Relaxed point defects in BaSr2Ag4 (Immm)

Each is one defect in a periodic cell, named by the atoms that it adds and removes. Nearby atoms may have rearranged, and its site needn't be the most stable one. Unless it was free, the lattice is the bulk crystal's, which may come from another functional.

One interstitial H atom (Ag8Ba2HSr4), relaxed in r2SCAN with the lattice free:
15
Lattice="4.2679 4.8075 0 6.4017 12.019 -10.4234 4.267 24.0385 -20.8468" pbc="T T T"
Sr 10.727 33.952 -27.39
Ag 6.461 26.447 -22.281
Ba 8.595 28.851 -20.892
Ag 10.729 26.447 -19.449
Ag 6.846 24.04 -17.935
Ag 10.344 24.045 -17.935
Sr 8.597 21.345 -16.967
Sr 6.5 19.229 -14.395
Ag 4.318 16.857 -13.398
Ag 4.328 14.428 -11.854
Ba 6.461 16.831 -10.513
Ag 8.596 14.427 -9.024
H 2.194 7.216 -5.294
Sr 4.289 7.222 -3.971
Ag 2.203 4.786 -2.974
